Relaxed point defects in ZrN3GaZn (P63mc)

Each is one defect in a periodic cell, named by the atoms that it adds and removes. Nearby atoms may have rearranged, and its site needn't be the most stable one. Unless it was free, the lattice is the bulk crystal's, which may come from another functional.

One N vacancy (Ga18N53Zn18Zr18, charge +3), loosely relaxed in r2SCAN:
107
Lattice="9.7309 0 0 4.8655 8.4272 0 0 0 15.7991" pbc="T T T"
Zr 0.02 0.012 0.037
Zr 3.266 0.01 0.027
Zr 6.5 0.011 0.028
Zr 1.641 2.821 0.035
Zr 4.884 2.823 0.021
Zr 8.127 2.823 0.038
Zr 3.265 5.631 0.02
Zr 6.507 5.631 0.02
Zr 9.747 5.636 0.028
N 3.248 1.868 1.058
N 6.484 1.869 1.059
N 9.731 1.87 1.085
N 4.867 4.68 1.052
N 8.109 4.684 1.06
N 11.353 4.684 1.057
N 6.493 7.486 1.06
N 9.731 7.488 1.068
N 12.972 7.487 1.058
Ga 3.263 1.89 2.992
Ga 6.485 1.888 2.992
Ga 9.737 1.876 3.04
Ga 4.875 4.687 2.998
Ga 8.103 4.689 2.994
Ga 11.379 4.689 2.991
Ga 6.491 7.482 2.993
Ga 9.738 7.495 3.009
Ga 12.988 7.481 2.992
N 1.638 0.938 3.61
N 4.874 0.941 3.63
N 8.11 0.936 3.61
N 3.256 3.751 3.6
N 6.495 3.751 3.601
N 9.741 3.758 3.609
N 4.875 6.558 3.601
N 8.118 6.559 3.632
N 11.361 6.559 3.628
Zn 1.962 0.752 5.46
Zn 7.786 0.752 5.461
Zn 6.498 3.741 5.518
Zn 3.257 3.751 5.516
Zn 9.745 4.131 5.458
Zn 4.87 6.565 5.518
Zn 4.874 0.914 5.557
Zn 8.148 6.576 5.558
Zn 11.337 6.574 5.556
N 3.222 1.888 6.612
N 6.532 1.887 6.616
N 4.88 4.691 6.598
N 8.134 4.65 6.622
N 11.356 4.655 6.612
N 6.471 7.528 6.628
N 9.744 7.498 6.64
N 13.009 7.524 6.619
Zr 4.855 2.784 7.892
Zr 6.492 5.607 7.876
Zr 12.952 5.612 7.89
Zr 9.717 5.604 8.019
Zr 8.101 8.411 8.02
Zr 11.338 8.412 8.019
Zr 1.727 2.864 8.066
Zr 7.992 2.862 8.064
Zr 4.85 8.295 8.063
N 1.589 0.956 8.945
N 8.142 0.956 8.95
N 9.736 3.7 8.946
N 4.868 0.963 8.973
N 3.259 3.751 8.982
N 6.471 3.758 8.984
N 4.874 6.528 8.979
N 8.095 6.542 8.972
N 11.377 6.539 8.972
Ga 1.611 0.935 10.974
Ga 4.862 0.935 10.976
Ga 8.111 0.935 10.974
Ga 3.243 3.742 10.997
Ga 6.481 3.742 10.997
Ga 9.728 3.73 10.976
Ga 4.862 6.545 10.992
Ga 8.103 6.546 10.976
Ga 11.353 6.547 10.976
N 3.236 1.866 11.515
N 6.486 1.867 11.518
N 9.726 1.865 11.526
N 4.861 4.676 11.524
N 8.109 4.672 11.516
N 11.346 4.673 11.516
N 6.482 7.488 11.513
N 9.728 7.485 11.511
N 12.973 7.487 11.516
Zn 3.232 1.859 13.475
Zn 6.485 1.859 13.477
Zn 9.724 1.863 13.481
Zn 4.86 4.674 13.482
Zn 8.111 4.671 13.476
Zn 11.338 4.671 13.476
Zn 6.483 7.489 13.472
Zn 9.722 7.481 13.469
Zn 12.965 7.487 13.475
N 1.612 0.925 14.497
N 4.856 0.924 14.485
N 8.103 0.925 14.498
N 3.233 3.733 14.485
N 6.481 3.733 14.485
N 9.723 3.731 14.498
N 4.858 6.547 14.484
N 8.101 6.544 14.483
N 11.342 6.543 14.486

One N vacancy (Ga18N53Zn18Zr18, charge -1), loosely relaxed in r2SCAN:
107
Lattice="9.7309 0 0 4.8655 8.4272 0 0 0 15.7991" pbc="T T T"
Zr 0.026 0.021 0.044
Zr 3.264 0.018 0.047
Zr 6.509 0.019 0.043
Zr 1.646 2.828 0.049
Zr 4.886 2.824 0.048
Zr 8.132 2.83 0.045
Zr 3.263 5.636 0.047
Zr 6.511 5.636 0.048
Zr 9.749 5.634 0.047
N 3.245 1.87 1.079
N 6.493 1.872 1.074
N 9.733 1.873 1.074
N 4.869 4.683 1.067
N 8.112 4.682 1.077
N 11.351 4.683 1.079
N 6.49 7.492 1.074
N 9.735 7.492 1.068
N 12.979 7.494 1.071
Ga 6.504 1.879 3.047
Ga 9.748 1.884 3.05
Ga 4.874 4.687 3.037
Ga 9.745 7.502 3.036
Ga 12.99 7.502 3.044
Ga 3.247 1.872 3.058
Ga 8.125 4.686 3.056
Ga 11.353 4.687 3.059
Ga 6.497 7.503 3.052
N 4.881 0.945 3.618
N 8.127 0.945 3.632
N 3.253 3.752 3.611
N 6.496 3.754 3.621
N 4.877 6.558 3.623
N 8.124 6.566 3.609
N 11.368 6.568 3.615
N 1.628 0.939 3.654
N 9.738 3.751 3.661
Zn 1.471 0.978 5.635
Zn 4.893 0.956 5.566
Zn 8.262 0.998 5.594
Zn 9.71 3.614 5.648
Zn 3.246 3.747 5.554
Zn 6.508 3.761 5.57
Zn 4.892 6.561 5.574
Zn 8.13 6.576 5.553
Zn 11.384 6.58 5.56
N 3.256 1.873 6.549
N 6.562 1.88 6.581
N 4.864 4.675 6.592
N 11.388 4.734 6.552
N 8.08 4.763 6.581
N 6.528 7.445 6.597
N 9.762 7.512 6.578
N 13.013 7.527 6.603
Zr 4.82 2.787 7.923
Zr 11.29 2.779 7.886
Zr 6.485 5.594 7.926
Zr 9.705 5.576 7.886
Zr 12.931 5.566 7.922
Zr 8.07 8.41 7.895
Zr 11.34 8.412 7.919
Zr 8.051 2.838 7.958
Zr 4.854 8.321 7.984
N 8.148 0.952 8.938
N 1.618 0.93 8.97
N 4.868 0.927 8.951
N 3.213 3.708 8.955
N 6.461 3.727 8.981
N 9.729 3.746 8.982
N 4.86 6.52 8.998
N 8.125 6.56 8.956
N 11.35 6.554 8.951
Ga 1.619 0.928 10.919
Ga 4.862 0.928 10.91
Ga 8.114 0.934 10.912
Ga 3.233 3.731 10.915
Ga 6.476 3.738 10.933
Ga 9.726 3.741 10.927
Ga 4.86 6.539 10.941
Ga 8.106 6.547 10.91
Ga 11.348 6.548 10.909
N 3.243 1.863 11.519
N 6.487 1.861 11.515
N 9.729 1.865 11.526
N 4.85 4.665 11.525
N 8.098 4.676 11.523
N 11.352 4.678 11.521
N 6.484 7.479 11.522
N 9.727 7.483 11.516
N 12.968 7.488 11.517
Zn 3.241 1.863 13.46
Zn 6.486 1.863 13.459
Zn 9.728 1.867 13.463
Zn 4.855 4.67 13.467
Zn 8.104 4.679 13.463
Zn 11.348 4.679 13.462
Zn 6.488 7.483 13.462
Zn 9.727 7.485 13.457
Zn 12.967 7.488 13.46
N 1.618 0.928 14.502
N 4.86 0.929 14.504
N 8.105 0.929 14.503
N 3.235 3.735 14.506
N 6.481 3.736 14.503
N 9.726 3.738 14.502
N 4.859 6.545 14.502
N 8.104 6.548 14.502
N 11.347 6.547 14.504

One Zn vacancy (Ga18N54Zn17Zr18, charge -2), loosely relaxed in r2SCAN:
107
Lattice="9.7309 0 0 4.8655 8.4272 0 0 0 15.7991" pbc="T T T"
Zr 4.878 2.81 0.031
Zr 6.511 5.638 0.034
Zr 12.979 5.637 0.032
Zr 3.244 0.018 0.085
Zr 6.505 0.017 0.098
Zr 9.739 5.617 0.081
N 9.727 1.871 1.033
N 3.242 1.895 1.068
N 6.481 1.895 1.072
N 4.862 4.679 1.058
N 8.086 4.667 1.068
N 11.369 4.669 1.066
N 6.465 7.478 1.068
N 9.725 7.487 1.114
N 12.991 7.476 1.07
Ga 3.248 1.884 3.009
Ga 6.491 1.884 3.013
Ga 9.736 1.877 2.981
Ga 4.869 4.686 3.01
Ga 8.109 4.682 3.009
Ga 11.362 4.682 3.008
Ga 6.487 7.494 3.01
Ga 12.984 7.493 3.012
Ga 9.734 7.495 3.051
N 1.624 0.943 3.613
N 4.87 0.948 3.631
N 8.116 0.943 3.614
N 9.736 3.747 3.612
N 3.251 3.752 3.625
N 6.489 3.753 3.626
N 4.871 6.556 3.625
N 8.108 6.555 3.63
N 11.363 6.555 3.629
Zn 1.626 0.943 5.555
Zn 4.872 0.947 5.568
Zn 8.117 0.943 5.556
Zn 9.737 3.747 5.554
Zn 3.251 3.752 5.563
Zn 6.495 3.752 5.564
Zn 4.873 6.561 5.563
Zn 8.112 6.558 5.567
Zn 11.363 6.558 5.566
N 3.254 1.885 6.601
N 6.496 1.885 6.602
N 9.74 1.881 6.599
N 4.875 4.692 6.608
N 8.117 4.69 6.601
N 11.364 4.69 6.6
N 6.495 7.498 6.603
N 9.741 7.499 6.597
N 12.985 7.497 6.602
Zr 4.847 2.791 7.947
Zr 6.47 5.599 7.949
Zr 9.712 5.596 7.947
Zr 12.954 5.6 7.946
Zr 8.088 8.413 7.947
Zr 11.338 8.414 7.948
Zr 8.098 2.789 7.955
Zr 11.328 2.789 7.952
Zr 14.577 8.419 7.953
N 1.63 0.931 8.958
N 4.866 0.937 8.973
N 8.1 0.931 8.959
N 3.245 3.744 8.974
N 6.487 3.744 8.975
N 9.732 3.753 8.959
N 4.866 6.553 8.973
N 8.109 6.554 8.971
N 11.354 6.554 8.971
Ga 4.859 0.932 10.952
Ga 1.568 0.957 10.984
Ga 8.148 0.957 10.987
Ga 3.232 3.737 10.955
Ga 6.488 3.737 10.958
Ga 9.724 3.686 10.985
Ga 8.104 6.549 10.951
Ga 11.347 6.548 10.95
Ga 4.859 6.555 10.955
N 3.237 1.862 11.52
N 6.48 1.862 11.524
N 9.723 1.866 11.472
N 4.859 4.676 11.516
N 8.108 4.68 11.522
N 11.341 4.679 11.521
N 6.486 7.487 11.519
N 9.725 7.485 11.533
N 12.963 7.486 11.522
Zn 3.203 1.835 13.471
Zn 6.517 1.829 13.476
Zn 4.859 4.677 13.468
Zn 8.147 4.66 13.473
Zn 11.304 4.664 13.473
Zn 6.489 7.534 13.47
Zn 9.725 7.486 13.5
Zn 12.951 7.533 13.475
N 4.855 0.928 14.507
N 3.235 3.737 14.467
N 6.478 3.736 14.472
N 4.856 6.548 14.471
N 8.098 6.547 14.507
N 11.343 6.546 14.507
N 1.693 0.886 14.574
N 8.023 0.883 14.578
N 9.724 3.828 14.576
Zr 9.745 0.057 15.708
Zr 8.158 2.798 15.712
Zr 11.33 2.801 15.714

One Zn vacancy (Ga18N54Zn17Zr18, charge -1, atomic moments summing to 0.7 μB), loosely relaxed in r2SCAN:
107
Lattice="9.7309 0 0 4.8655 8.4272 0 0 0 15.7991" pbc="T T T"
Zr 4.88 2.81 0.039
Zr 6.51 5.634 0.043
Zr 12.979 5.636 0.04
Zr 3.248 0.016 0.085
Zr 6.503 0.013 0.098
Zr 9.741 5.618 0.082
N 9.727 1.871 1.032
N 3.239 1.893 1.069
N 6.485 1.891 1.072
N 4.86 4.679 1.063
N 8.09 4.667 1.07
N 11.367 4.667 1.068
N 6.467 7.481 1.069
N 9.725 7.486 1.115
N 12.99 7.479 1.072
Ga 3.248 1.883 3.012
Ga 6.492 1.883 3.015
Ga 9.735 1.877 2.981
Ga 4.869 4.686 3.014
Ga 8.109 4.682 3.013
Ga 11.362 4.682 3.012
Ga 6.487 7.494 3.012
Ga 12.984 7.493 3.015
Ga 9.735 7.495 3.054
N 1.624 0.943 3.614
N 4.87 0.947 3.635
N 8.116 0.943 3.615
N 9.736 3.746 3.615
N 3.251 3.751 3.629
N 6.489 3.752 3.629
N 4.871 6.556 3.628
N 8.108 6.556 3.633
N 11.363 6.555 3.635
Zn 1.623 0.944 5.55
Zn 8.12 0.944 5.551
Zn 4.873 0.953 5.567
Zn 9.736 3.745 5.55
Zn 3.255 3.754 5.563
Zn 6.49 3.754 5.562
Zn 4.873 6.556 5.561
Zn 8.107 6.556 5.564
Zn 11.369 6.556 5.566
N 3.251 1.883 6.613
N 6.498 1.884 6.613
N 9.739 1.881 6.607
N 4.875 4.691 6.62
N 8.117 4.689 6.612
N 11.362 4.689 6.613
N 6.495 7.5 6.613
N 9.741 7.5 6.611
N 12.986 7.5 6.613
Zr 8.089 2.794 7.934
Zr 11.338 2.794 7.933
Zr 9.712 5.603 7.939
Zr 8.093 8.411 7.939
Zr 11.332 8.41 7.942
Zr 14.577 8.409 7.933
Zr 4.848 2.792 7.954
Zr 6.471 5.602 7.954
Zr 12.957 5.602 7.954
N 1.625 0.934 8.971
N 4.867 0.934 8.98
N 8.108 0.936 8.973
N 3.239 3.742 8.978
N 6.493 3.742 8.979
N 9.732 3.748 8.97
N 4.866 6.561 8.978
N 8.112 6.557 8.979
N 11.351 6.556 8.978
Ga 1.666 0.899 10.937
Ga 8.048 0.899 10.94
Ga 9.722 3.8 10.936
Ga 4.859 0.927 10.956
Ga 3.239 3.741 10.956
Ga 6.479 3.742 10.956
Ga 4.859 6.546 10.955
Ga 8.109 6.552 10.954
Ga 11.343 6.551 10.954
N 9.722 1.866 11.277
N 3.24 1.867 11.53
N 6.476 1.869 11.534
N 4.859 4.676 11.523
N 8.1 4.681 11.53
N 11.347 4.679 11.53
N 6.483 7.48 11.529
N 9.726 7.486 11.542
N 12.966 7.48 11.533
Zn 3.218 1.836 13.487
Zn 6.503 1.831 13.492
Zn 4.858 4.676 13.479
Zn 8.138 4.669 13.487
Zn 11.309 4.674 13.487
Zn 6.494 7.52 13.486
Zn 9.725 7.486 13.511
Zn 12.947 7.522 13.491
N 4.855 0.928 14.506
N 3.235 3.737 14.467
N 6.476 3.736 14.47
N 4.856 6.546 14.471
N 8.096 6.545 14.506
N 11.343 6.544 14.506
N 1.686 0.889 14.557
N 8.028 0.887 14.562
N 9.724 3.819 14.556
Zr 9.746 0.052 15.715
Zr 8.156 2.803 15.718
Zr 11.335 2.803 15.721

One Ga vacancy (Ga17N54Zn18Zr18, charge -3), loosely relaxed in r2SCAN:
107
Lattice="9.7309 0 0 4.8655 8.4272 0 0 0 15.7991" pbc="T T T"
Zr 4.883 2.826 0.036
Zr 3.261 5.635 0.037
Zr 6.511 5.638 0.041
Zr 3.258 0.022 0.05
Zr 6.51 0.022 0.051
Zr 9.75 0.047 0.091
Zr 8.153 2.813 0.095
Zr 11.341 2.809 0.1
Zr 9.75 5.628 0.051
N 9.733 1.875 0.924
N 3.262 1.869 1.056
N 6.47 1.87 1.056
N 4.865 4.683 1.057
N 8.104 4.703 1.058
N 11.357 4.702 1.056
N 6.502 7.479 1.056
N 9.731 7.491 1.059
N 12.963 7.48 1.055
Ga 4.874 4.689 3.033
Ga 3.215 1.857 3.056
Ga 6.535 1.856 3.055
Ga 8.157 4.666 3.056
Ga 11.322 4.669 3.056
Ga 6.495 7.545 3.055
Ga 9.736 7.496 3.052
Ga 12.982 7.545 3.055
N 4.874 0.957 3.598
N 3.259 3.756 3.613
N 6.489 3.755 3.614
N 4.873 6.556 3.613
N 8.103 6.555 3.599
N 11.374 6.556 3.598
N 1.761 0.871 3.657
N 7.996 0.874 3.653
N 9.741 3.907 3.659
Zn 1.585 0.969 5.5
Zn 4.872 0.95 5.526
Zn 8.161 0.966 5.498
Zn 3.245 3.748 5.549
Zn 6.5 3.748 5.549
Zn 9.74 3.688 5.499
Zn 4.873 6.567 5.548
Zn 8.112 6.557 5.526
Zn 11.365 6.556 5.526
N 3.256 1.891 6.634
N 6.49 1.892 6.635
N 9.738 1.879 6.64
N 4.873 4.69 6.615
N 8.104 4.69 6.635
N 11.372 4.688 6.635
N 6.489 7.487 6.636
N 9.74 7.5 6.598
N 12.988 7.488 6.635
Zr 4.85 2.788 7.946
Zr 8.09 2.794 7.933
Zr 11.338 2.795 7.936
Zr 6.474 5.604 7.946
Zr 9.712 5.596 7.915
Zr 12.954 5.606 7.945
Zr 8.087 8.414 7.918
Zr 11.34 8.416 7.918
Zr 14.579 8.413 7.931
N 1.628 0.933 8.975
N 4.867 0.929 8.972
N 8.105 0.935 8.975
N 3.245 3.746 8.984
N 6.488 3.746 8.984
N 9.732 3.751 8.975
N 4.867 6.555 8.982
N 8.117 6.559 8.97
N 11.347 6.56 8.969
Ga 1.616 0.93 10.936
Ga 4.859 0.929 10.931
Ga 8.102 0.931 10.935
Ga 3.237 3.74 10.94
Ga 6.482 3.74 10.94
Ga 9.725 3.741 10.935
Ga 4.859 6.549 10.938
Ga 8.104 6.549 10.929
Ga 11.345 6.549 10.929
N 3.238 1.866 11.522
N 6.479 1.866 11.522
N 9.725 1.867 11.528
N 4.859 4.676 11.521
N 8.103 4.677 11.523
N 11.346 4.678 11.523
N 6.482 7.484 11.521
N 9.724 7.485 11.521
N 12.966 7.485 11.521
Zn 3.23 1.873 13.48
Zn 6.486 1.871 13.479
Zn 9.726 1.869 13.491
Zn 4.858 4.676 13.473
Zn 8.101 4.666 13.481
Zn 11.348 4.666 13.481
Zn 6.471 7.487 13.478
Zn 9.722 7.483 13.476
Zn 12.973 7.486 13.478
N 1.627 0.918 14.475
N 4.854 0.923 14.48
N 8.087 0.919 14.476
N 3.238 3.737 14.477
N 6.469 3.736 14.472
N 9.721 3.753 14.475
N 4.852 6.537 14.472
N 8.096 6.544 14.48
N 11.339 6.546 14.481

One Ga vacancy (Ga17N54Zn18Zr18, charge -2, atomic moments summing to 0.7 μB), loosely relaxed in r2SCAN:
107
Lattice="9.7309 0 0 4.8655 8.4272 0 0 0 15.7991" pbc="T T T"
Zr 3.258 0.022 0.047
Zr 6.508 0.019 0.038
Zr 4.88 2.832 0.023
Zr 3.264 5.63 0.025
Zr 6.511 5.637 0.036
Zr 9.75 5.627 0.049
Zr 9.757 0.049 0.079
Zr 8.16 2.818 0.083
Zr 11.337 2.807 0.097
N 9.729 1.872 0.939
N 3.263 1.871 1.059
N 6.474 1.872 1.053
N 4.865 4.683 1.058
N 8.105 4.701 1.058
N 11.36 4.702 1.058
N 6.502 7.481 1.057
N 9.734 7.493 1.061
N 12.966 7.483 1.053
Ga 3.216 1.872 3.037
Ga 6.491 1.903 3.014
Ga 4.872 4.689 3.025
Ga 8.156 4.679 3.043
Ga 11.328 4.661 3.041
Ga 6.505 7.528 3.038
Ga 9.731 7.491 3.041
Ga 12.994 7.482 3.014
N 4.881 0.949 3.614
N 3.259 3.757 3.613
N 6.494 3.764 3.614
N 4.881 6.558 3.613
N 8.107 6.557 3.605
N 11.37 6.565 3.611
N 7.907 0.822 3.692
N 1.783 0.854 3.68
N 9.739 3.916 3.673
Zn 4.864 0.945 5.548
Zn 1.595 0.974 5.532
Zn 9.747 3.701 5.523
Zn 11.356 6.549 5.545
Zn 8.112 6.556 5.536
Zn 8.161 0.97 5.557
Zn 3.247 3.75 5.551
Zn 6.501 3.754 5.554
Zn 4.877 6.566 5.554
N 3.256 1.892 6.628
N 6.495 1.888 6.618
N 9.735 1.878 6.621
N 4.874 4.691 6.606
N 8.106 4.69 6.63
N 11.372 4.687 6.63
N 6.49 7.49 6.63
N 9.738 7.498 6.599
N 12.986 7.495 6.619
Zr 4.85 2.79 7.94
Zr 8.09 2.801 7.943
Zr 11.343 2.798 7.94
Zr 6.475 5.604 7.942
Zr 9.709 5.596 7.92
Zr 12.955 5.604 7.94
Zr 8.087 8.412 7.923
Zr 11.335 8.413 7.928
Zr 14.583 8.409 7.942
N 1.626 0.936 8.974
N 4.866 0.934 8.969
N 8.106 0.936 8.972
N 3.246 3.745 8.979
N 6.487 3.745 8.98
N 9.734 3.748 8.974
N 4.865 6.554 8.978
N 8.115 6.558 8.971
N 11.35 6.557 8.967
Ga 1.617 0.931 10.939
Ga 4.86 0.931 10.933
Ga 8.103 0.932 10.937
Ga 3.238 3.741 10.94
Ga 6.482 3.741 10.94
Ga 9.725 3.741 10.939
Ga 4.859 6.549 10.938
Ga 8.104 6.549 10.933
Ga 11.346 6.55 10.931
N 3.239 1.867 11.521
N 6.48 1.867 11.521
N 9.725 1.868 11.527
N 4.859 4.677 11.518
N 8.103 4.678 11.523
N 11.347 4.678 11.521
N 6.482 7.485 11.52
N 9.725 7.486 11.521
N 12.967 7.485 11.519
Zn 3.23 1.874 13.476
Zn 6.488 1.873 13.474
Zn 9.727 1.869 13.486
Zn 4.861 4.679 13.467
Zn 8.102 4.668 13.477
Zn 11.348 4.666 13.476
Zn 6.473 7.488 13.474
Zn 9.722 7.483 13.472
Zn 12.975 7.488 13.472
N 1.628 0.92 14.479
N 4.856 0.925 14.484
N 8.088 0.92 14.479
N 3.239 3.738 14.48
N 6.47 3.737 14.475
N 9.724 3.753 14.479
N 4.854 6.539 14.474
N 8.099 6.546 14.486
N 11.342 6.547 14.485

One Zr vacancy (Ga18N54Zn18Zr17, charge -4), loosely relaxed in r2SCAN:
107
Lattice="9.7309 0 0 4.8655 8.4272 0 0 0 15.7991" pbc="T T T"
Zr 3.141 0.006 0.025
Zr 6.605 0.007 0.028
Zr 8.186 2.739 0.024
Zr 11.298 2.73 0.024
Zr 6.456 5.725 0.025
Zr 13.031 5.724 0.029
Zr 9.744 5.632 0.082
N 8.102 4.68 1.048
N 11.36 4.677 1.047
N 9.728 7.502 1.046
N 3.244 1.877 1.064
N 6.48 1.879 1.063
N 9.73 2.06 1.128
N 4.863 4.674 1.064
N 6.649 7.399 1.128
N 12.811 7.4 1.133
Ga 3.244 1.876 2.982
Ga 6.496 1.877 2.982
Ga 9.737 1.882 2.988
Ga 4.871 4.692 2.983
Ga 8.121 4.692 2.97
Ga 11.352 4.69 2.97
Ga 6.495 7.496 2.989
Ga 9.735 7.49 2.97
Ga 12.977 7.496 2.993
N 1.626 0.942 3.636
N 4.87 0.941 3.621
N 8.115 0.943 3.634
N 3.247 3.752 3.621
N 6.494 3.753 3.62
N 9.736 3.762 3.647
N 4.871 6.561 3.634
N 8.124 6.556 3.647
N 11.347 6.555 3.645
Zn 4.871 0.936 5.544
Zn 3.243 3.755 5.544
Zn 6.501 3.757 5.543
Zn 1.629 0.943 5.554
Zn 8.114 0.944 5.553
Zn 9.74 3.77 5.559
Zn 4.872 6.559 5.553
Zn 8.133 6.554 5.559
Zn 11.343 6.552 5.557
N 3.251 1.881 6.61
N 6.498 1.882 6.61
N 9.739 1.883 6.619
N 4.874 4.693 6.611
N 8.122 4.694 6.628
N 11.359 4.693 6.628
N 6.497 7.5 6.62
N 9.74 7.498 6.628
N 12.981 7.499 6.619
Zr 4.848 2.793 7.929
Zr 8.093 2.793 7.948
Zr 11.333 2.793 7.949
Zr 6.47 5.604 7.949
Zr 12.956 5.605 7.949
Zr 8.09 8.411 7.95
Zr 11.336 8.411 7.95
Zr 9.712 5.603 7.977
Zr 14.578 8.412 7.953
N 1.621 0.936 8.973
N 4.866 0.939 8.956
N 8.111 0.937 8.973
N 3.246 3.745 8.956
N 6.487 3.746 8.956
N 9.732 3.74 8.984
N 4.867 6.556 8.973
N 8.104 6.559 8.985
N 11.359 6.559 8.984
Ga 4.859 0.93 10.942
Ga 3.235 3.742 10.941
Ga 6.482 3.741 10.942
Ga 1.614 0.931 10.977
Ga 8.104 0.93 10.976
Ga 9.723 3.73 10.993
Ga 4.858 6.551 10.976
Ga 8.093 6.554 10.993
Ga 11.353 6.554 10.992
N 3.246 1.873 11.475
N 6.471 1.873 11.475
N 9.724 1.859 11.541
N 4.858 4.667 11.476
N 8.098 4.674 11.526
N 11.349 4.674 11.526
N 6.473 7.49 11.541
N 9.723 7.49 11.526
N 12.973 7.489 11.542
Zn 3.262 1.883 13.455
Zn 6.456 1.879 13.454
Zn 4.856 4.652 13.454
Zn 8.077 4.664 13.518
Zn 11.367 4.665 13.519
Zn 9.723 7.512 13.519
Zn 9.728 1.712 13.566
Zn 6.351 7.568 13.565
Zn 13.094 7.56 13.566
N 1.717 0.991 14.388
N 8 0.991 14.389
N 6.458 3.727 14.448
N 4.859 6.432 14.39
N 4.858 0.943 14.458
N 3.248 3.734 14.456
N 9.718 3.73 14.46
N 8.091 6.548 14.464
N 11.347 6.55 14.469
Zr 4.878 2.822 15.754

One Zr vacancy (Ga18N54Zn18Zr17, charge -3, atomic moments summing to 0.8 μB), loosely relaxed in r2SCAN:
107
Lattice="9.7309 0 0 4.8655 8.4272 0 0 0 15.7991" pbc="T T T"
Zr 8.182 2.743 0.03
Zr 6.457 5.723 0.026
Zr 13.025 5.73 0.041
Zr 11.472 8.423 0.043
Zr 11.297 2.75 0.062
Zr 9.743 5.634 0.075
Zr 8.022 8.419 0.061
N 8.102 4.681 1.045
N 11.362 4.681 1.049
N 9.732 7.504 1.048
N 3.247 1.877 1.068
N 6.48 1.873 1.065
N 9.732 2.046 1.125
N 4.86 4.677 1.066
N 6.64 7.406 1.129
N 12.818 7.404 1.137
Ga 3.244 1.876 2.999
Ga 6.496 1.876 2.998
Ga 9.737 1.879 3
Ga 4.87 4.693 2.998
Ga 8.119 4.691 2.978
Ga 11.351 4.69 2.987
Ga 6.493 7.498 3.002
Ga 9.734 7.49 2.986
Ga 12.98 7.497 3.009
N 1.627 0.943 3.634
N 4.871 0.94 3.621
N 8.115 0.943 3.632
N 3.247 3.752 3.621
N 6.494 3.752 3.618
N 9.735 3.761 3.641
N 4.871 6.561 3.632
N 8.121 6.555 3.641
N 11.348 6.556 3.642
Zn 4.871 0.935 5.549
Zn 3.243 3.754 5.549
Zn 6.5 3.756 5.547
Zn 1.629 0.943 5.557
Zn 8.115 0.943 5.556
Zn 9.739 3.77 5.559
Zn 4.872 6.56 5.556
Zn 8.132 6.554 5.56
Zn 11.342 6.552 5.56
N 3.25 1.881 6.606
N 6.497 1.881 6.605
N 9.739 1.883 6.614
N 4.874 4.693 6.606
N 8.121 4.694 6.621
N 11.358 4.693 6.622
N 6.497 7.5 6.615
N 9.739 7.497 6.622
N 12.981 7.5 6.614
Zr 4.847 2.793 7.926
Zr 8.094 2.793 7.944
Zr 11.331 2.793 7.946
Zr 6.471 5.605 7.945
Zr 12.955 5.606 7.946
Zr 8.089 8.409 7.946
Zr 11.336 8.41 7.946
Zr 14.577 8.412 7.95
Zr 9.711 5.603 7.974
N 1.621 0.936 8.972
N 4.865 0.938 8.954
N 8.11 0.938 8.972
N 3.244 3.745 8.953
N 6.487 3.746 8.952
N 9.732 3.74 8.984
N 4.866 6.556 8.972
N 8.104 6.558 8.985
N 11.358 6.558 8.983
Ga 4.859 0.927 10.931
Ga 3.233 3.743 10.93
Ga 6.483 3.741 10.929
Ga 1.611 0.929 10.965
Ga 8.104 0.93 10.967
Ga 9.723 3.73 10.984
Ga 4.858 6.551 10.967
Ga 8.094 6.553 10.984
Ga 11.354 6.554 10.982
N 3.244 1.872 11.48
N 6.47 1.874 11.476
N 9.724 1.859 11.546
N 4.859 4.665 11.476
N 8.097 4.673 11.527
N 11.349 4.674 11.526
N 6.473 7.489 11.545
N 9.723 7.489 11.526
N 12.973 7.489 11.544
Zn 3.287 1.897 13.443
Zn 6.452 1.885 13.443
Zn 4.859 4.65 13.442
Zn 8.079 4.664 13.506
Zn 11.363 4.671 13.507
Zn 9.727 7.505 13.507
Zn 9.727 1.73 13.554
Zn 6.364 7.557 13.551
Zn 13.09 7.556 13.554
N 4.848 0.946 14.447
N 1.719 0.991 14.383
N 7.995 0.991 14.383
N 3.245 3.722 14.446
N 4.856 6.428 14.385
N 6.452 3.723 14.455
N 9.72 3.728 14.468
N 11.348 6.55 14.477
N 8.09 6.55 14.47
Zr 4.886 2.827 15.791
